Relaxed surfaces of VSe2Gd2O2 (R-3m)

Miller indices refer to the conventional cell with roughly a = 3.9 Å, c = 29.9 Å. A slab's termination, or an adsorbate's site, needn't be the most stable one. Unless it was free, the lattice is the bulk crystal's, which may come from another functional.

A (10-17) slab (16 Gd, 16 O, 16 Se and 8 V atoms), relaxed in r2SCAN:
56
Lattice="7.697 0 0 -2.0009 12.6309 0 0 0 25.2406" pbc="T T F"
O 1.87 6.667 7.92
O 5.719 6.667 7.92
Se 1.87 10.091 7.872
Se 5.719 10.091 7.872
Gd -0.054 7.8 8.279
Gd 3.795 7.8 8.279
V -1.966 12.476 8.793
V 1.883 12.476 8.793
Gd 1.872 4.899 9.231
Gd 5.72 4.899 9.231
Se -0.037 2.509 9.261
Se 3.812 2.509 9.261
O -0.052 5.935 9.793
O 3.797 5.935 9.793
O -0.061 8.667 10.398
O 3.787 8.667 10.398
Se -0.049 12.199 10.414
Se 3.8 12.199 10.414
Gd 1.862 9.794 10.827
Gd 5.711 9.794 10.827
V 1.886 2.091 11.189
V 5.734 2.091 11.189
Gd -0.062 6.87 11.841
Gd 3.787 6.87 11.841
Se 1.877 4.555 12.221
Se 5.726 4.555 12.221
O 1.861 8.008 12.353
O 5.709 8.008 12.353
O 1.842 10.817 12.888
O 5.691 10.817 12.888
Se -0.022 1.639 13.02
Se 3.826 1.639 13.02
Gd -0.084 11.955 13.399
Gd 3.764 11.955 13.399
V -0.031 4.104 14.051
V 3.818 4.104 14.051
Gd 1.84 9.032 14.414
Gd 5.689 9.032 14.414
Se -0.097 6.626 14.827
Se 3.751 6.626 14.827
O -0.085 10.158 14.842
O 3.764 10.158 14.842
O 1.907 0.259 15.448
O 5.755 0.259 15.448
Gd -0.016 1.295 16.01
Gd 3.832 1.295 16.01
Se 1.892 3.686 15.979
Se 5.741 3.686 15.979
V 1.82 6.349 16.448
V 5.668 6.349 16.448
Gd -0.092 11.026 16.962
Gd 3.757 11.026 16.962
O 1.833 12.158 17.321
O 5.681 12.158 17.321
Se 1.833 8.734 17.369
Se 5.681 8.734 17.369

A (0001) slab (16 Gd, 16 O, 16 Se and 8 V atoms), relaxed in r2SCAN with the first 36 atoms held:
56
Lattice="6.6525 0 0 0 7.743 0 0 0 35.2586" pbc="T T F"
Gd 4.367 0 12.674
Gd 1.041 1.936 12.674
Gd 4.367 3.871 12.674
Gd 1.041 5.807 12.674
O 6.591 0 13.252
O 3.265 1.936 13.252
O 6.591 3.871 13.252
O 3.265 5.807 13.252
O 4.364 0 15.002
O 1.038 1.936 15.002
O 4.364 3.871 15.002
O 1.038 5.807 15.002
Gd 6.588 0 15.58
Gd 3.262 1.936 15.58
Gd 6.588 3.871 15.58
Gd 3.262 5.807 15.58
Se 2.152 0 17.629
Se 5.478 1.936 17.629
Se 2.152 3.871 17.629
Se 5.478 5.807 17.629
V 6.573 0 19.096
V 3.247 1.936 19.096
V 6.573 3.871 19.096
V 3.247 5.807 19.096
Se 4.342 0 20.564
Se 1.016 1.936 20.564
Se 4.342 3.871 20.564
Se 1.016 5.807 20.564
Gd 6.559 0 22.613
Gd 3.232 1.936 22.613
Gd 6.559 3.871 22.613
Gd 3.232 5.807 22.613
O 2.13 0 23.191
O 5.456 1.936 23.191
O 2.13 3.871 23.191
O 5.456 5.807 23.191
Se 0.056 0.001 7.676
Se 3.382 5.807 7.676
V 1.272 5.961 9.141
V 4.597 7.59 9.141
V 0.871 1.658 9.299
V 4.197 4.15 9.299
Se 5.364 2 10.545
Se 2.038 3.808 10.545
Se 2.235 0.011 10.654
Se 5.562 5.797 10.653
O 3.293 1.849 24.928
O 6.619 3.958 24.928
O 3.181 5.888 24.992
O 6.507 7.662 24.992
Gd 2.051 0.064 25.456
Gd 5.377 5.743 25.456
Gd 5.564 2.094 25.607
Gd 2.238 3.713 25.607
Se 1.062 1.812 27.409
Se 4.388 3.995 27.409

A (1 0 -1 10) slab (12 Gd, 12 O, 12 Se and 6 V atoms, net moment 0.9 μB), relaxed in r2SCAN with the first 19 atoms held:
42
Lattice="3.8715 0 0 0 14.9101 0 0 0 28.9875" pbc="T T F"
Gd 1.936 4.801 12.124
Se 0 12.235 12.125
O 0 6.008 12.428
V 0 14.876 12.518
O 0 8.835 12.608
Se 0 2.607 12.912
Gd 1.936 10.042 12.913
Gd 0 7.28 14.341
Se 1.936 14.715 14.342
O 1.936 8.487 14.645
V 1.936 2.446 14.736
O 1.936 11.314 14.826
Se 1.936 5.087 15.129
Gd 0 12.521 15.13
Se 0 2.284 16.559
Gd 1.936 9.76 16.559
O 0 10.967 16.863
V 0 4.925 16.953
O 0 13.794 17.043
Se 0 7.301 7.735
O 0 3.928 8.347
V 0 9.81 8.366
Gd 1.936 5.105 8.486
Se 0 12.383 8.47
Gd 0 2.395 9.918
Se 1.936 9.762 9.974
V 1.936 12.463 10.1
O 1.936 3.513 10.297
O 1.936 6.313 10.429
Se 1.936 0.13 10.61
Gd 0 7.504 10.665
Gd 1.936 0.048 17.297
Se 0 7.534 17.344
Gd 0 12.116 18.781
Se 1.936 4.847 18.97
V 1.936 7.5 18.957
O 1.936 1.44 19.127
O 1.936 13.463 19.199
Gd 0 2.614 19.407
Se 1.936 10.044 19.535
Gd 1.936 0.036 20.864
O 0 1.07 21.082

A (10-14) slab (16 Gd, 16 O, 16 Se and 8 V atoms), relaxed in r2SCAN:
56
Lattice="7.743 0 0 0 10.8947 0 0 0 27.5183" pbc="T T F"
V 1.936 1.499 8.34
O 3.883 7.964 8.532
O 7.731 7.964 8.532
Se 5.807 3.755 8.945
Se 1.936 3.812 9.011
Gd 5.807 8.927 9.146
Se 3.919 0.378 9.184
Se 7.695 0.378 9.184
Gd 1.936 8.874 9.18
Gd 3.923 5.949 9.444
Gd 7.692 5.949 9.444
O 1.936 6.844 10.21
O 5.807 6.908 10.231
V 3.895 2.741 10.578
V 7.719 2.741 10.578
O 1.936 9.371 11.407
O 5.807 9.411 11.392
Gd 0.004 10.385 12.112
Gd 3.867 10.385 12.112
Se 1.936 1.855 12.218
Se 5.807 1.856 12.225
Se 3.877 4.944 12.184
Se 7.737 4.944 12.184
Gd 1.936 7.276 12.425
Gd 5.807 7.299 12.441
O 3.873 8.273 13.154
O 7.742 8.273 13.154
V 1.936 4.086 13.759
V 5.807 4.086 13.76
O 0.001 10.794 14.365
O 3.87 10.794 14.365
Gd 1.936 0.874 15.078
Gd 5.807 0.896 15.093
Se 0.006 3.229 15.335
Se 3.866 3.229 15.335
Se 1.936 6.316 15.294
Se 5.807 6.318 15.301
Gd 3.876 8.682 15.406
Gd 7.739 8.682 15.406
O 1.936 9.657 16.126
O 5.807 9.696 16.111
V 0.023 5.432 16.94
V 3.848 5.432 16.94
O 1.936 1.265 17.287
O 5.807 1.328 17.308
Gd 0.051 2.224 18.075
Gd 3.82 2.224 18.075
Se 0.048 7.795 18.334
Se 3.824 7.795 18.334
Gd 5.807 10.194 18.338
Gd 1.936 10.141 18.372
Se 5.807 4.361 18.508
Se 1.936 4.418 18.573
O 0.012 0.208 18.986
O 3.86 0.208 18.986
V 5.807 6.674 19.178
